Relaxed structures from a DFT study of these cases:
- Mo in place of one Ru atom in the top plane of the Ru(0001) surface
- Mo in place of one Ru atom 2.1 Å below the Ru(0001) surface
- Mo in place of one Ru atom 4.2 Å below the Ru(0001) surface

They can include metastable forms, forms that only their symmetry keeps from distorting, and reference structures, such as a clean host or a free molecule. Many lattices were held, and may come from another functional. Learned potentials proposed many of the starting structures, and made any amorphous part.

A slab (1 Mo and 53 Ru atoms), relaxed in rev-vdW-DF2 with the first 18 atoms held:
54
Lattice="8.127 0 0 -4.0635 7.0382 0 0 0 24.2" pbc="T T F"
Ru 0 1.564 5.5
Ru 2.709 1.564 5.5
Ru 5.418 1.564 5.5
Ru -1.355 3.91 5.5
Ru 1.354 3.91 5.5
Ru 4.064 3.91 5.5
Ru -2.709 6.256 5.5
Ru 0 6.256 5.5
Ru 2.709 6.256 5.5
Ru 1.355 0.782 7.637
Ru 4.064 0.782 7.637
Ru 6.772 0.782 7.637
Ru 0 3.128 7.637
Ru 2.709 3.128 7.637
Ru 5.418 3.128 7.637
Ru -1.355 5.474 7.637
Ru 1.355 5.474 7.637
Ru 4.064 5.474 7.637
Ru -0.001 1.564 9.752
Ru 2.71 1.564 9.752
Ru 5.418 1.564 9.751
Ru -1.354 3.91 9.751
Ru 1.355 3.909 9.754
Ru 4.064 3.91 9.751
Ru -2.709 6.255 9.752
Ru -0.001 6.256 9.754
Ru 2.71 6.256 9.754
Ru 1.355 0.781 11.927
Ru 4.06 0.784 11.92
Ru 6.777 0.784 11.92
Ru 0 3.123 11.92
Ru 2.71 3.123 11.92
Ru 5.419 3.127 11.934
Ru -1.357 5.475 11.92
Ru 1.355 5.473 11.926
Ru 4.068 5.475 11.92
Ru 0.003 1.561 14.072
Ru 2.709 1.561 14.072
Ru 5.419 1.567 14.066
Ru -1.358 3.905 14.066
Ru 1.356 3.91 14.056
Ru 4.069 3.906 14.066
Ru -2.708 6.256 14.072
Ru 0.003 6.253 14.056
Ru 2.708 6.253 14.056
Ru 1.356 0.78 16.136
Ru 4.054 0.77 16.123
Ru 6.785 0.77 16.123
Ru 0.015 3.121 16.123
Ru 2.696 3.122 16.123
Mo 5.419 3.126 16.138
Ru -1.351 5.486 16.123
Ru 1.355 5.472 16.109
Ru 4.062 5.486 16.123

A slab (1 Mo and 53 Ru atoms), relaxed in rev-vdW-DF2 with the first 18 atoms held:
54
Lattice="8.127 0 0 -4.0635 7.0382 0 0 0 24.2" pbc="T T F"
Ru 0 1.564 5.5
Ru 2.709 1.564 5.5
Ru 5.418 1.564 5.5
Ru -1.355 3.91 5.5
Ru 1.354 3.91 5.5
Ru 4.064 3.91 5.5
Ru -2.709 6.256 5.5
Ru 0 6.256 5.5
Ru 2.709 6.256 5.5
Ru 1.355 0.782 7.637
Ru 4.064 0.782 7.637
Ru 6.772 0.782 7.637
Ru 0 3.128 7.637
Ru 2.709 3.128 7.637
Ru 5.418 3.128 7.637
Ru -1.355 5.474 7.637
Ru 1.355 5.474 7.637
Ru 4.064 5.474 7.637
Ru 0.001 1.567 9.747
Ru 2.708 1.567 9.748
Ru -1.351 3.909 9.748
Ru 4.06 3.909 9.748
Ru 0.002 6.253 9.748
Ru 2.707 6.253 9.748
Ru 5.418 1.564 9.767
Ru 1.355 3.91 9.757
Ru -2.709 6.256 9.752
Ru 1.355 0.781 11.929
Ru 4.058 0.779 11.918
Ru 6.778 0.778 11.918
Ru -0.006 3.124 11.929
Ru 2.715 3.124 11.929
Ru 5.418 3.134 11.919
Ru -1.356 5.474 11.929
Ru 1.354 5.481 11.929
Ru 4.064 5.474 11.929
Ru 0.001 1.567 14.069
Ru 2.708 1.567 14.07
Mo 5.418 1.564 14.101
Ru -1.351 3.909 14.069
Ru 1.355 3.91 14.057
Ru 4.06 3.909 14.07
Ru -2.709 6.256 14.065
Ru 0.002 6.253 14.069
Ru 2.707 6.253 14.069
Ru 1.354 0.786 16.121
Ru 4.061 0.78 16.146
Ru 6.775 0.78 16.146
Ru 0.001 3.128 16.124
Ru 2.707 3.128 16.124
Ru 5.418 3.131 16.146
Ru -1.351 5.472 16.121
Ru 1.354 5.472 16.124
Ru 4.06 5.472 16.121

A slab (1 Mo and 53 Ru atoms), relaxed in rev-vdW-DF2 with the first 18 atoms held:
54
Lattice="8.127 0 0 -4.0635 7.0382 0 0 0 24.2" pbc="T T F"
Ru 0 1.564 5.5
Ru 2.709 1.564 5.5
Ru 5.418 1.564 5.5
Ru -1.355 3.91 5.5
Ru 1.354 3.91 5.5
Ru 4.064 3.91 5.5
Ru -2.709 6.256 5.5
Ru 0 6.256 5.5
Ru 2.709 6.256 5.5
Ru 1.355 0.782 7.637
Ru 4.064 0.782 7.637
Ru 6.772 0.782 7.637
Ru 0 3.128 7.637
Ru 2.709 3.128 7.637
Ru 5.418 3.128 7.637
Ru -1.355 5.474 7.637
Ru 1.355 5.474 7.637
Ru 4.064 5.474 7.637
Ru 2.709 1.561 9.75
Ru 1.352 3.912 9.75
Ru 4.066 3.911 9.75
Ru 0.003 1.566 9.759
Ru 5.415 1.566 9.759
Ru -1.355 3.911 9.756
Ru -2.708 6.255 9.756
Ru -0.001 6.255 9.756
Ru 2.709 6.253 9.758
Ru 1.349 0.779 11.935
Ru 4.069 0.778 11.935
Ru 6.772 0.782 11.93
Ru -0.006 3.126 11.935
Mo 2.709 3.128 11.936
Ru 5.424 3.125 11.935
Ru -1.355 5.474 11.935
Ru 1.353 5.481 11.935
Ru 4.064 5.481 11.935
Ru -0.001 1.564 14.07
Ru 2.709 1.562 14.08
Ru 5.419 1.563 14.07
Ru -1.355 3.912 14.079
Ru 1.353 3.911 14.08
Ru 4.065 3.911 14.08
Ru -2.708 6.255 14.079
Ru -0.002 6.255 14.079
Ru 2.708 6.257 14.07
Ru 1.347 0.779 16.138
Ru 4.071 0.778 16.137
Ru 6.772 0.782 16.131
Ru -0.007 3.123 16.137
Ru 2.709 3.128 16.129
Ru 5.425 3.123 16.137
Ru -1.355 5.474 16.133
Ru 1.356 5.483 16.137
Ru 4.063 5.483 16.137
